Relaxed crystal structures

Ca3Hf2Ge (P4/nmm), relaxed in r2SCAN:
{"group": "P4/nmm", "origin": 2, "cell": {"a": 4.134, "c": 21.149}, "sites": [["Ca", "2c", 0.25, 0.25, 0.1318], ["Ca", "2c", 0.25, 0.25, 0.3711], ["Ca", "2c", 0.25, 0.25, 0.7531], ["Hf", "2a", 0.75, 0.25, 0], ["Hf", "2c", 0.25, 0.25, 0.5267], ["Ge", "2c", 0.25, 0.25, 0.9084]]}

Ca3Hf2Ge (P21/m), relaxed in r2SCAN:
{"group": "P2_1/m", "cell": {"a": 5.274, "b": 5.029, "c": 81.916, "beta": 89.94}, "sites": [["Hf", "2e", 0.9256, 0.25, 0.01], ["Hf", "2e", 0.5735, 0.75, 0.0101], ["Hf", "2e", 0.4245, 0.25, 0.03], ["Hf", "2e", 0.0727, 0.75, 0.0301], ["Hf", "2e", 0.9256, 0.25, 0.0498], ["Hf", "2e", 0.5715, 0.75, 0.0501], ["Hf", "2e", 0.4262, 0.25, 0.0698], ["Hf", "2e", 0.0682, 0.75, 0.0697], ["Hf", "2e", 0.9272, 0.25, 0.089], ["Hf", "2e", 0.5602, 0.75, 0.0896], ["Hf", "2e", 0.4652, 0.25, 0.1099], ["Hf", "2e", 0.0188, 0.75, 0.1098], ["Ge", "2e", 0.5103, 0.75, 0.127], ["Ge", "2e", 0.0066, 0.25, 0.1724], ["Ge", "2e", 0.505, 0.75, 0.216], ["Ge", "2e", 0.0043, 0.25, 0.2596], ["Ge", "2e", 0.5036, 0.75, 0.3033], ["Ge", "2e", 0.0028, 0.25, 0.3469], ["Ca", "2e", 0.5087, 0.25, 0.1511], ["Ca", "2e", 0.0107, 0.75, 0.1506], ["Ca", "2e", 0.5057, 0.25, 0.1942], ["Ca", "2e", 0.0054, 0.75, 0.1943], ["Ca", "2e", 0.5046, 0.25, 0.238], ["Ca", "2e", 0.0047, 0.75, 0.2377], ["Ca", "2e", 0.5039, 0.25, 0.2813], ["Ca", "2e", 0.0039, 0.75, 0.2815], ["Ca", "2e", 0.5032, 0.25, 0.3251], ["Ca", "2e", 0.0032, 0.75, 0.3248], ["Ca", "2e", 0.5025, 0.25, 0.3682], ["Ca", "2e", 0.0025, 0.75, 0.3684], ["Ca", "2e", 0.0018, 0.25, 0.4065], ["Ca", "2e", 0.5018, 0.75, 0.4062], ["Ca", "2e", 0.5011, 0.25, 0.4438], ["Ca", "2e", 0.0011, 0.75, 0.4438], ["Ca", "2e", 0.0004, 0.25, 0.4813], ["Ca", "2e", 0.5004, 0.75, 0.4813]]}

Ca3Hf2Ge (Pc), relaxed in r2SCAN:
{"group": "Pc", "cell": {"a": 50.79, "b": 6.677, "c": 6.578, "beta": 93.87}, "sites": [["Hf", "2a", 0, 0.9086, 0.655], ["Hf", "2a", 0.002, 0.5998, 0.349], ["Hf", "2a", 0.0501, 0.4067, 0.1826], ["Hf", "2a", 0.0498, 0.0924, 0.8708], ["Hf", "2a", 0.1032, 0.9059, 0.7086], ["Hf", "2a", 0.1033, 0.5942, 0.3999], ["Hf", "2a", 0.1541, 0.4058, 0.235], ["Hf", "2a", 0.1541, 0.0942, 0.9263], ["Hf", "2a", 0.2074, 0.9066, 0.7634], ["Hf", "2a", 0.2075, 0.5937, 0.4535], ["Hf", "2a", 0.2576, 0.4067, 0.2901], ["Hf", "2a", 0.2573, 0.0928, 0.9786], ["Ge", "2a", 0.022, 0.7505, 0.0097], ["Ge", "2a", 0.0764, 0.7503, 0.0407], ["Ge", "2a", 0.1284, 0.7502, 0.0673], ["Ge", "2a", 0.1809, 0.75, 0.0946], ["Ge", "2a", 0.233, 0.749, 0.1216], ["Ge", "2a", 0.2865, 0.7397, 0.1498], ["Ca", "2a", 0.3161, 0.9324, 0.8425], ["Ca", "2a", 0.3225, 0.5648, 0.4753], ["Ca", "2a", 0.3759, 0.8269, 0.1771], ["Ca", "2a", 0.4096, 0.3281, 0.1933], ["Ca", "2a", 0.4505, 0.8266, 0.2144], ["Ca", "2a", 0.4895, 0.3271, 0.2351], ["Ca", "2a", 0.5287, 0.8271, 0.2553], ["Ca", "2a", 0.568, 0.3271, 0.2755], ["Ca", "2a", 0.6072, 0.8272, 0.2955], ["Ca", "2a", 0.6465, 0.3271, 0.3156], ["Ca", "2a", 0.6858, 0.827, 0.3358], ["Ca", "2a", 0.7251, 0.327, 0.3563], ["Ca", "2a", 0.7644, 0.8265, 0.3772], ["Ca", "2a", 0.8036, 0.3255, 0.398], ["Ca", "2a", 0.8432, 0.8245, 0.4191], ["Ca", "2a", 0.8814, 0.3194, 0.4404], ["Ca", "2a", 0.926, 0.8136, 0.4603], ["Ca", "2a", 0.9545, 0.3059, 0.4795]]}

Ca3Hf2Ge (P21/m), relaxed in r2SCAN:
{"group": "P2_1/m", "cell": {"a": 5.335, "b": 5.063, "c": 80.425, "beta": 89.89}, "sites": [["Hf", "2e", 0.9235, 0.25, 0.0102], ["Hf", "2e", 0.5757, 0.75, 0.0102], ["Hf", "2e", 0.4225, 0.25, 0.0304], ["Hf", "2e", 0.0754, 0.75, 0.0304], ["Hf", "2e", 0.9219, 0.25, 0.0503], ["Hf", "2e", 0.5746, 0.75, 0.0505], ["Hf", "2e", 0.4244, 0.25, 0.0705], ["Hf", "2e", 0.0712, 0.75, 0.0703], ["Hf", "2e", 0.9341, 0.25, 0.0899], ["Hf", "2e", 0.5551, 0.75, 0.0905], ["Hf", "2e", 0.4903, 0.25, 0.1125], ["Hf", "2e", 0.0126, 0.75, 0.1118], ["Ge", "2e", 0.5091, 0.75, 0.1271], ["Ge", "2e", 0.9957, 0.25, 0.1252], ["Ge", "2e", 0.0096, 0.25, 0.1751], ["Ge", "2e", 0.5083, 0.75, 0.2189], ["Ge", "2e", 0.007, 0.25, 0.2632], ["Ge", "2e", 0.5057, 0.75, 0.3075], ["Ca", "2e", 0.5112, 0.25, 0.1521], ["Ca", "2e", 0.0106, 0.75, 0.1517], ["Ca", "2e", 0.5089, 0.25, 0.1964], ["Ca", "2e", 0.0088, 0.75, 0.1966], ["Ca", "2e", 0.5077, 0.25, 0.2407], ["Ca", "2e", 0.0077, 0.75, 0.2406], ["Ca", "2e", 0.5064, 0.25, 0.2848], ["Ca", "2e", 0.0064, 0.75, 0.2851], ["Ca", "2e", 0.5051, 0.25, 0.3291], ["Ca", "2e", 0.0051, 0.75, 0.3289], ["Ca", "2e", 0.004, 0.25, 0.3675], ["Ca", "2e", 0.504, 0.75, 0.3676], ["Ca", "2e", 0.5028, 0.25, 0.4054], ["Ca", "2e", 0.0028, 0.75, 0.4054], ["Ca", "2e", 0.0017, 0.25, 0.4432], ["Ca", "2e", 0.5017, 0.75, 0.4433], ["Ca", "2e", 0.5006, 0.25, 0.4811], ["Ca", "2e", 0.0006, 0.75, 0.4811]]}

Ca3Hf2Ge (Pm), relaxed in r2SCAN:
{"group": "Pm", "cell": {"a": 5.305, "b": 5.049, "c": 81.034, "beta": 91.84}, "sites": [["Ge", "1a", 0.49, 0, 0], ["Ge", "1b", 0.0032, 0.5, 0], ["Hf", "1b", 0.5148, 0.5, 0.0141], ["Hf", "1a", 0.9924, 0, 0.0141], ["Hf", "1b", 0.073, 0.5, 0.0358], ["Hf", "1a", 0.4553, 0, 0.0358], ["Hf", "1b", 0.5959, 0.5, 0.0557], ["Hf", "1a", 0.9519, 0, 0.0557], ["Hf", "1b", 0.1087, 0.5, 0.0756], ["Hf", "1a", 0.4586, 0, 0.0756], ["Hf", "1b", 0.6186, 0.5, 0.0956], ["Hf", "1a", 0.9681, 0, 0.0955], ["Hf", "1b", 0.1282, 0.5, 0.1157], ["Hf", "1a", 0.478, 0, 0.1157], ["Hf", "1a", 0.9876, 0, 0.1359], ["Hf", "1b", 0.638, 0.5, 0.136], ["Hf", "1a", 0.4967, 0, 0.1561], ["Hf", "1b", 0.1477, 0.5, 0.1561], ["Hf", "1a", 0.0077, 0, 0.1759], ["Hf", "1b", 0.6565, 0.5, 0.1762], ["Hf", "1a", 0.5188, 0, 0.1961], ["Hf", "1b", 0.1635, 0.5, 0.196], ["Hf", "1a", 0.0293, 0, 0.2154], ["Hf", "1b", 0.6662, 0.5, 0.2159], ["Hf", "1a", 0.5779, 0, 0.2364], ["Hf", "1b", 0.1346, 0.5, 0.2362], ["Ge", "1b", 0.6341, 0.5, 0.2536], ["Ge", "1a", 0.1538, 0, 0.2994], ["Ge", "1b", 0.6744, 0.5, 0.3435], ["Ge", "1a", 0.196, 0, 0.3875], ["Ge", "1b", 0.7177, 0.5, 0.4316], ["Ge", "1a", 0.2393, 0, 0.4757], ["Ge", "1b", 0.7609, 0.5, 0.5197], ["Ge", "1a", 0.2825, 0, 0.5638], ["Ge", "1b", 0.8041, 0.5, 0.6079], ["Ge", "1a", 0.3258, 0, 0.6521], ["Ca", "1a", 0.6452, 0, 0.278], ["Ca", "1b", 0.147, 0.5, 0.2774], ["Ca", "1a", 0.6639, 0, 0.3215], ["Ca", "1b", 0.1637, 0.5, 0.3216], ["Ca", "1a", 0.6853, 0, 0.3657], ["Ca", "1b", 0.1852, 0.5, 0.3655], ["Ca", "1a", 0.7068, 0, 0.4095], ["Ca", "1b", 0.2069, 0.5, 0.4097], ["Ca", "1a", 0.7285, 0, 0.4538], ["Ca", "1b", 0.2284, 0.5, 0.4535], ["Ca", "1a", 0.75, 0, 0.4976], ["Ca", "1b", 0.2501, 0.5, 0.4978], ["Ca", "1a", 0.7717, 0, 0.5418], ["Ca", "1b", 0.2716, 0.5, 0.5416], ["Ca", "1a", 0.7932, 0, 0.5856], ["Ca", "1b", 0.2933, 0.5, 0.5858], ["Ca", "1a", 0.8149, 0, 0.6298], ["Ca", "1b", 0.3147, 0.5, 0.6296], ["Ca", "1a", 0.8361, 0, 0.6732], ["Ca", "1b", 0.3362, 0.5, 0.6735], ["Ca", "1a", 0.3549, 0, 0.7115], ["Ca", "1b", 0.8548, 0.5, 0.7114], ["Ca", "1a", 0.8732, 0, 0.7489], ["Ca", "1b", 0.3732, 0.5, 0.7489], ["Ca", "1a", 0.3915, 0, 0.7863], ["Ca", "1b", 0.8915, 0.5, 0.7863], ["Ca", "1a", 0.9099, 0, 0.8238], ["Ca", "1b", 0.4099, 0.5, 0.8239], ["Ca", "1a", 0.4282, 0, 0.8614], ["Ca", "1b", 0.9282, 0.5, 0.8614], ["Ca", "1a", 0.9466, 0, 0.899], ["Ca", "1b", 0.4466, 0.5, 0.899], ["Ca", "1a", 0.4653, 0, 0.9367], ["Ca", "1b", 0.965, 0.5, 0.9367], ["Ca", "1a", 0.9835, 0, 0.9754], ["Ca", "1b", 0.4847, 0.5, 0.9754]]}

Ca3Hf2Ge (Pm), relaxed in r2SCAN:
{"group": "Pm", "cell": {"a": 5.344, "b": 5.055, "c": 80.066, "beta": 90.01}, "sites": [["Hf", "1b", 0.567, 0.5, 0], ["Hf", "1a", 0.9354, 0, 0], ["Hf", "1b", 0.0838, 0.5, 0.0187], ["Hf", "1a", 0.4187, 0, 0.0187], ["Hf", "1b", 0.5779, 0.5, 0.0388], ["Hf", "1a", 0.9247, 0, 0.0388], ["Hf", "1b", 0.0782, 0.5, 0.0591], ["Hf", "1a", 0.4245, 0, 0.0591], ["Hf", "1b", 0.5784, 0.5, 0.0793], ["Hf", "1a", 0.9246, 0, 0.0794], ["Hf", "1b", 0.0783, 0.5, 0.0996], ["Hf", "1a", 0.425, 0, 0.0997], ["Hf", "1b", 0.5785, 0.5, 0.12], ["Hf", "1a", 0.9252, 0, 0.12], ["Hf", "1b", 0.0792, 0.5, 0.1403], ["Hf", "1a", 0.4252, 0, 0.1403], ["Hf", "1b", 0.5796, 0.5, 0.1605], ["Hf", "1a", 0.9256, 0, 0.1606], ["Hf", "1b", 0.0799, 0.5, 0.1806], ["Hf", "1a", 0.4265, 0, 0.1809], ["Hf", "1b", 0.5884, 0.5, 0.2009], ["Hf", "1a", 0.9215, 0, 0.201], ["Hf", "1b", 0.0731, 0.5, 0.2192], ["Hf", "1a", 0.4416, 0, 0.2198], ["Ge", "1a", 0.5023, 0, 0.2695], ["Ge", "1b", -0.0013, 0.5, 0.3142], ["Ge", "1a", 0.499, 0, 0.3587], ["Ge", "1b", -0.0008, 0.5, 0.4033], ["Ge", "1a", 0.4994, 0, 0.4478], ["Ge", "1b", -0.0004, 0.5, 0.4924], ["Ge", "1a", 0.4997, 0, 0.5369], ["Ge", "1b", -0.0001, 0.5, 0.5814], ["Ge", "1a", 0.5, 0, 0.626], ["Ge", "1b", 0.0001, 0.5, 0.6705], ["Ge", "1a", 0.5003, 0, 0.7151], ["Ge", "1b", 0.0004, 0.5, 0.7597], ["Ca", "1a", 1.0004, 0, 0.2486], ["Ca", "1b", 0.5251, 0.5, 0.2483], ["Ca", "1a", -0.0012, 0, 0.292], ["Ca", "1b", 0.4979, 0.5, 0.2922], ["Ca", "1a", -0.0012, 0, 0.3368], ["Ca", "1b", 0.4989, 0.5, 0.3365], ["Ca", "1a", -0.0009, 0, 0.381], ["Ca", "1b", 0.4991, 0.5, 0.3812], ["Ca", "1a", -0.0007, 0, 0.4257], ["Ca", "1b", 0.4993, 0.5, 0.4255], ["Ca", "1a", -0.0005, 0, 0.47], ["Ca", "1b", 0.4995, 0.5, 0.4702], ["Ca", "1a", -0.0003, 0, 0.5147], ["Ca", "1b", 0.4997, 0.5, 0.5145], ["Ca", "1a", -0.0002, 0, 0.559], ["Ca", "1b", 0.4998, 0.5, 0.5593], ["Ca", "1a", -0.0001, 0, 0.6038], ["Ca", "1b", 0.4999, 0.5, 0.6035], ["Ca", "1a", 0.0001, 0, 0.648], ["Ca", "1b", 0.5001, 0.5, 0.6483], ["Ca", "1a", 0.0002, 0, 0.6927], ["Ca", "1b", 0.5002, 0.5, 0.6925], ["Ca", "1a", 0.0003, 0, 0.737], ["Ca", "1b", 0.5003, 0.5, 0.7372], ["Ca", "1a", 0.0005, 0, 0.7813], ["Ca", "1b", 0.5005, 0.5, 0.7811], ["Ca", "1a", 0.5006, 0, 0.8197], ["Ca", "1b", 0.0006, 0.5, 0.8197], ["Ca", "1a", 0.0007, 0, 0.8576], ["Ca", "1b", 0.5007, 0.5, 0.8576], ["Ca", "1a", 0.5009, 0, 0.8955], ["Ca", "1b", 0.0008, 0.5, 0.8955], ["Ca", "1a", 0.0001, 0, 0.9332], ["Ca", "1b", 0.5018, 0.5, 0.9332], ["Ca", "1a", 0.4887, 0, 0.9712], ["Ca", "1b", 0.0134, 0.5, 0.9712]]}

Ca3Hf2Ge (Fd-3m), relaxed in r2SCAN:
{"group": "Fd-3m", "origin": 2, "cell": {"a": 14.02}, "sites": [["Ca", "48f", 0.3259, 0.125, 0.125], ["Hf", "32e", 0.3002, 0.3002, 0.3002], ["Ge", "16d", 0.5, 0.5, 0.5]]}

Ca3Hf2Ge (Pmmn), relaxed in r2SCAN:
{"group": "Pmmn", "origin": 2, "cell": {"a": 4.346, "b": 4.37, "c": 76.896}, "sites": [["Ca", "2a", 0.25, 0.25, 0.0147], ["Ca", "2a", 0.25, 0.25, 0.0736], ["Ca", "2a", 0.25, 0.25, 0.1325], ["Ca", "2a", 0.25, 0.25, 0.1914], ["Ca", "2a", 0.25, 0.25, 0.2519], ["Ca", "2a", 0.25, 0.25, 0.5152], ["Ca", "2a", 0.25, 0.25, 0.7782], ["Ca", "2a", 0.25, 0.25, 0.8382], ["Ca", "2a", 0.25, 0.25, 0.897], ["Ca", "2a", 0.25, 0.25, 0.9558], ["Ca", "2b", 0.25, 0.75, 0.3833], ["Ca", "2b", 0.25, 0.75, 0.6471], ["Hf", "2a", 0.25, 0.25, 0.316], ["Hf", "2a", 0.25, 0.25, 0.4196], ["Hf", "2a", 0.25, 0.25, 0.5797], ["Hf", "2a", 0.25, 0.25, 0.6835], ["Hf", "2b", 0.25, 0.75, 0.2878], ["Hf", "2b", 0.25, 0.75, 0.4478], ["Hf", "2b", 0.25, 0.75, 0.5515], ["Hf", "2b", 0.25, 0.75, 0.7116], ["Ge", "2a", 0.25, 0.25, 0.4738], ["Ge", "2a", 0.25, 0.25, 0.7379], ["Ge", "2b", 0.25, 0.75, 0.3419], ["Ge", "2b", 0.25, 0.75, 0.6056]]}
